Relaxed surfaces of CuTaF6 (R-3)

Miller indices refer to the conventional cell with roughly a = 5.1 Å, c = 14.5 Å. A slab's termination, or an adsorbate's site, needn't be the most stable one. Unless it was free, the lattice is the bulk crystal's, which may come from another functional.

A (01-12) slab (3 Cu, 18 F and 3 Ta atoms), relaxed in r2SCAN+rVV10:
24
Lattice="5.0377 0 0 0 5.6103 0 0 0 25.8459" pbc="T T F"
F 0.631 0.318 7.403
F 4.049 2.14 8.591
F 3.387 5.117 8.665
Ta 4.955 0.524 9.112
Cu 2.458 3.332 9.239
F 1.45 1.562 9.642
F 0.769 4.499 9.668
F 4.282 0.77 10.906
F 3.341 3.628 11.217
F 0.994 2.893 12.33
F 1.708 5.517 12.31
Cu 0 1.087 12.923
Ta 2.519 3.892 12.923
F 3.33 2.267 13.536
F 4.044 4.89 13.516
F 1.697 4.156 14.629
F 0.756 1.404 14.94
F 3.588 0.612 16.204
F 4.269 3.284 16.178
Cu 2.58 4.452 16.607
Ta 0.083 1.649 16.734
F 1.651 2.666 17.181
F 0.988 0.034 17.255
F 4.406 1.856 18.443

A (2-1-16) slab (7 Cu, 42 F and 7 Ta atoms), relaxed in r2SCAN+rVV10:
56
Lattice="7.5401 0 0 -3.3658 8.0503 0 0 0 28.0411" pbc="T T F"
F 0.582 2.162 7.217
F -0.04 4.811 7.451
F 5.841 2.947 8.435
Ta 0.195 3.364 8.587
Cu 3.957 3.274 8.818
F 2.078 3.793 8.802
F 3.351 1.217 9.201
F 1.11 6.786 9.273
F 0.418 1.879 9.839
F -0.246 4.408 10.145
F -1.399 7.269 10.307
Cu -0.005 0.037 10.544
Ta 0.381 7.952 10.538
F 5.484 0.69 10.771
F 4.498 3.649 10.905
F 3.536 6.154 10.974
F 3.078 1.113 11.894
F 2.06 4.064 11.933
F 0.7 6.683 11.94
Cu 0.029 4.672 12.249
Ta 3.805 4.77 12.296
F -0.699 2.707 12.641
F -1.968 5.441 12.592
F 0.309 0.206 12.716
F 4.097 3.394 13.584
F 3.072 5.902 13.651
F 5.377 0.692 13.754
Ta -0.404 1.407 14.021
Cu 3.366 1.407 14.021
F 1.354 2.122 14.287
F 0.293 4.963 14.39
F -0.731 7.471 14.458
F 6.423 2.608 15.325
F 7.431 0.108 15.4
F -2.206 5.423 15.45
Ta -0.44 6.094 15.745
Cu 3.337 6.193 15.792
F 3.653 1.701 16.147
F 2.665 4.182 16.101
F 1.306 6.8 16.108
F -0.17 4.711 17.068
F -1.132 7.215 17.136
F 1.247 2.125 17.271
Cu -0.804 2.778 17.498
Ta 2.985 2.912 17.503
F 4.765 3.595 17.734
F 3.612 6.457 17.897
F 6.314 0.935 18.203
F 3.381 1.597 18.84
F 2.255 4.079 18.768
F 1.288 7.071 19.239
Cu -0.592 7.59 19.223
Ta 3.17 7.501 19.454
F -2.475 7.918 19.606
F 3.406 6.054 20.59
F 6.15 0.652 20.824

A (11-26) slab (7 Cu, 42 F and 7 Ta atoms), relaxed in r2SCAN+rVV10:
56
Lattice="7.5401 0 0 -3.3658 8.0503 0 0 0 29.0879" pbc="T T F"
F 1.414 5.657 7.345
F 0.79 3.52 8.957
F -0.679 5.774 9.037
F 1.564 0.596 9.246
Ta 1.204 5.322 9.164
F 3.099 4.898 9.304
Cu 4.992 5.312 9.382
F 1.647 7.184 9.534
F 6.992 1.259 10.852
F 5.758 3.962 10.935
F 4.673 6.843 10.9
Cu 4.998 0.48 11.055
Ta 1.224 0.562 11.081
F 1.028 5.153 11.081
F 1.934 2.323 11.354
F -0.387 7.883 11.374
F 4.749 2.018 12.433
F 3.664 4.502 12.523
Cu 1.605 3.92 12.738
F 2.388 7.28 12.674
Ta 5.418 3.788 12.816
F 0.938 0.404 12.989
F -0.352 3.107 13.076
F -1.448 5.55 13.112
F 1.326 5.385 14.257
F 0.272 7.875 14.256
F 2.354 2.678 14.413
Cu -1.749 7.15 14.544
Ta 2.021 7.15 14.544
F 5.055 3.572 14.675
F 6.083 0.865 14.831
F 3.771 6.426 14.832
F 1.317 0.7 15.976
F 0.221 3.143 16.012
F -1.069 5.846 16.099
Cu 5.803 2.33 16.35
Ta 1.991 2.462 16.272
F 1.655 7.02 16.413
F 3.745 1.748 16.565
F 2.66 4.232 16.655
F 5.475 3.927 17.734
F 4.43 6.417 17.714
F 6.381 1.097 18.007
Ta -1.356 5.688 18.007
Cu 2.41 5.77 18.033
F 1.651 2.288 18.153
F 0.417 4.991 18.236
F -0.63 7.457 18.188
F 2.396 7.117 19.554
Cu 2.416 0.938 19.705
F 4.31 1.352 19.784
F -1.696 5.654 19.842
Ta 6.205 0.928 19.924
F 0.547 0.476 20.051
F -0.921 2.73 20.131
F 5.994 0.593 21.742

A (0001) slab (6 Cu, 36 F and 6 Ta atoms), relaxed in r2SCAN+rVV10:
48
Lattice="5.0377 0 0 0 8.7255 0 0 0 29.2924" pbc="T T F"
F 3.247 0.511 8.459
Cu 4.933 8.403 8.498
F 0.919 1.608 8.741
F 3.71 5.878 8.708
F 1.108 6.989 8.731
F 3.314 3.104 8.824
F 0.906 4.325 8.897
Ta 2.501 1.748 9.798
Ta 0.122 5.701 9.877
F 1.879 0.19 10.768
F 4.091 1.548 10.864
F 4.417 7.172 10.919
F 1.658 5.843 11.041
F 1.723 2.889 11.096
F 4.31 4.485 11.063
Cu 2.598 7.352 12.141
Cu 4.994 2.866 12.321
F 3.283 3.006 13.524
F 3.267 5.714 13.521
F 3.518 8.688 13.47
F 0.786 1.366 13.552
F 0.943 4.346 13.56
F 0.86 7.413 13.554
Ta 0 0 14.646
Ta 2.519 4.363 14.646
F 4.177 1.312 15.738
F 4.095 4.379 15.732
F 4.251 7.359 15.74
F 1.52 0.037 15.823
F 1.77 3.012 15.772
F 1.754 5.719 15.768
Cu 0.044 5.86 16.971
Cu 2.439 1.374 17.152
F 0.728 4.241 18.229
F 3.315 5.837 18.196
F 3.38 2.883 18.252
F 0.62 1.554 18.373
F 0.946 7.177 18.428
F 3.158 8.536 18.525
Ta 4.916 3.024 19.416
Ta 2.537 6.978 19.494
F 4.132 4.401 20.395
F 1.724 5.622 20.468
F 3.93 1.736 20.561
F 1.328 2.847 20.585
F 4.119 7.117 20.551
Cu 0.105 0.323 20.795
F 1.791 8.215 20.833

A (01-12) slab with CO added as an adsorbate (1 C, 6 Cu, 36 F, 1 O and 6 Ta atoms), relaxed in r2SCAN+rVV10 with the first 26 atoms held:
50
Lattice="5.0377 5.6103 0 -5.0377 5.6103 0 0 0 25.8459" pbc="T T F"
F -4.406 5.928 6.153
F 0.631 5.928 6.153
F -0.988 2.14 7.341
F -0.988 7.75 7.341
F -1.651 5.118 7.415
F 3.387 5.118 7.415
Ta -0.083 0.524 7.862
Ta -0.083 6.134 7.862
Cu -2.58 3.332 7.989
Cu 2.457 3.332 7.989
F 0.769 4.5 8.418
F -3.588 7.173 8.392
F 1.45 7.173 8.392
F 0.769 10.11 8.418
F -0.756 6.38 9.656
F 4.282 6.38 9.656
F -1.697 3.628 9.967
F -1.697 9.238 9.967
F 0.994 2.893 11.08
F -3.33 5.517 11.06
F 1.708 5.517 11.06
F 0.994 8.504 11.08
Cu 0 1.087 11.673
Ta -2.519 3.892 11.673
Ta 2.519 3.892 11.673
Cu 0 6.697 11.673
F 4.079 4.876 12.209
F -1.71 2.266 12.292
F -0.993 4.882 12.273
F -1.704 7.86 12.256
F -3.352 4.154 13.379
F 1.772 4.153 13.385
F 0.789 7.028 13.645
F 0.768 1.391 13.67
F -0.871 3.244 14.89
F -1.459 6.159 14.865
F 3.61 6.154 14.978
F -0.806 8.829 14.956
Ta 0.05 1.653 15.428
Cu -2.534 4.415 15.365
Ta 0.053 7.205 15.404
F 1.583 2.757 15.862
F 0.983 5.548 15.864
F -4.004 5.708 16.023
F 1.606 8.204 15.954
Cu 2.635 4.491 16.346
F -0.601 1.858 17.177
F -0.623 7.274 17.155
C 3.706 4.543 17.76
O -0.644 10.168 18.658

A (01-12) slab (6 Cu, 36 F and 6 Ta atoms), relaxed in r2SCAN+rVV10 with the first 26 atoms held:
48
Lattice="5.0377 5.6103 0 -5.0377 5.6103 0 0 0 25.8459" pbc="T T F"
F -4.406 5.928 6.153
F 0.631 5.928 6.153
F -0.988 2.14 7.341
F -0.988 7.75 7.341
F -1.651 5.118 7.415
F 3.387 5.118 7.415
Ta -0.083 0.524 7.862
Ta -0.083 6.134 7.862
Cu -2.58 3.332 7.989
Cu 2.457 3.332 7.989
F 0.769 4.5 8.418
F -3.588 7.173 8.392
F 1.45 7.173 8.392
F 0.769 10.11 8.418
F -0.756 6.38 9.656
F 4.282 6.38 9.656
F -1.697 3.628 9.967
F -1.697 9.238 9.967
F 0.994 2.893 11.08
F -3.33 5.517 11.06
F 1.708 5.517 11.06
F 0.994 8.504 11.08
Cu 0 1.087 11.673
Ta -2.519 3.892 11.673
Ta 2.519 3.892 11.673
Cu 0 6.697 11.673
F -1.705 2.268 12.286
F -0.993 4.89 12.264
F 4.045 4.89 12.265
F -1.706 7.878 12.287
F -3.334 4.156 13.381
F 1.702 4.157 13.38
F 0.775 1.401 13.683
F 0.774 7.011 13.683
F -0.743 3.28 14.928
F -0.744 8.889 14.928
F -1.424 6.215 14.952
F 3.615 6.216 14.953
Cu -2.43 4.447 15.356
Cu 2.608 4.447 15.354
Ta 0.11 1.645 15.481
Ta 0.109 7.254 15.48
F 1.681 2.659 15.924
F 1.679 8.269 15.924
F -4.021 5.639 16
F 1.016 5.639 15.999
F -0.6 1.85 17.192
F -0.601 7.458 17.191

A (01-12) slab (6 Cu, 36 F and 6 Ta atoms), relaxed in HSE06+D4 with the first 26 atoms held:
48
Lattice="5.0377 5.6103 0 -5.0377 5.6103 0 0 0 25.8459" pbc="T T F"
F -4.406 5.928 6.153
F 0.631 5.928 6.153
F -0.988 2.14 7.341
F -0.988 7.75 7.341
F -1.651 5.118 7.415
F 3.387 5.118 7.415
Ta -0.083 0.524 7.862
Ta -0.083 6.134 7.862
Cu -2.58 3.332 7.989
Cu 2.457 3.332 7.989
F 0.769 4.5 8.418
F -3.588 7.173 8.392
F 1.45 7.173 8.392
F 0.769 10.11 8.418
F -0.756 6.38 9.656
F 4.282 6.38 9.656
F -1.697 3.628 9.967
F -1.697 9.238 9.967
F 0.994 2.893 11.08
F -3.33 5.517 11.06
F 1.708 5.517 11.06
F 0.994 8.504 11.08
Cu 0 1.087 11.673
Ta -2.519 3.892 11.673
Ta 2.519 3.892 11.673
Cu 0 6.697 11.673
F -1.75 2.271 12.296
F -0.999 4.854 12.276
F 4.039 4.854 12.276
F -1.75 7.881 12.296
F -3.335 4.155 13.363
F 1.702 4.155 13.363
F 0.641 1.393 13.929
F 0.641 7.003 13.929
F -0.88 3.278 15.084
F -1.588 6.25 15.138
F 3.45 6.25 15.138
F -0.88 8.889 15.084
Cu -2.639 4.458 15.507
Cu 2.399 4.458 15.507
Ta -0.065 1.658 15.688
Ta -0.065 7.268 15.688
F 1.488 2.662 16.166
F 1.488 8.272 16.166
F -4.236 5.662 16.26
F 0.802 5.662 16.26
F -0.817 1.893 17.375
F -0.817 7.503 17.375

A (01-12) slab with CO added as an adsorbate (1 C, 6 Cu, 36 F, 1 O and 6 Ta atoms), relaxed in HSE06+D4 with the first 26 atoms held:
50
Lattice="5.0377 5.6103 0 -5.0377 5.6103 0 0 0 25.8459" pbc="T T F"
F -4.406 5.928 6.153
F 0.631 5.928 6.153
F -0.988 2.14 7.341
F -0.988 7.75 7.341
F -1.651 5.118 7.415
F 3.387 5.118 7.415
Ta -0.083 0.524 7.862
Ta -0.083 6.134 7.862
Cu -2.58 3.332 7.989
Cu 2.457 3.332 7.989
F 0.769 4.5 8.418
F -3.588 7.173 8.392
F 1.45 7.173 8.392
F 0.769 10.11 8.418
F -0.756 6.38 9.656
F 4.282 6.38 9.656
F -1.697 3.628 9.967
F -1.697 9.238 9.967
F 0.994 2.893 11.08
F -3.33 5.517 11.06
F 1.708 5.517 11.06
F 0.994 8.504 11.08
Cu 0 1.087 11.673
Ta -2.519 3.892 11.673
Ta 2.519 3.892 11.673
Cu 0 6.697 11.673
F 4.059 4.856 12.242
F -1.749 2.276 12.308
F -1.006 4.855 12.289
F -1.734 7.874 12.282
F 1.732 4.148 13.353
F -3.352 4.157 13.365
F 0.64 1.343 13.95
F 0.683 7.063 13.888
F -0.994 3.226 15.032
F -1.556 6.181 15.048
F -0.907 8.848 15.194
F 3.519 6.159 15.321
Cu -2.764 4.445 15.462
Ta -0.066 7.215 15.623
Ta -0.053 1.709 15.677
F 1.461 2.824 16.066
F 0.866 5.595 16.136
F 1.461 8.222 16.205
F -4.118 5.805 16.365
Cu 2.563 4.549 16.666
F -0.719 2.006 17.409
F -0.787 7.285 17.358
C 3.542 4.524 18.189
O -0.889 10.122 19.134
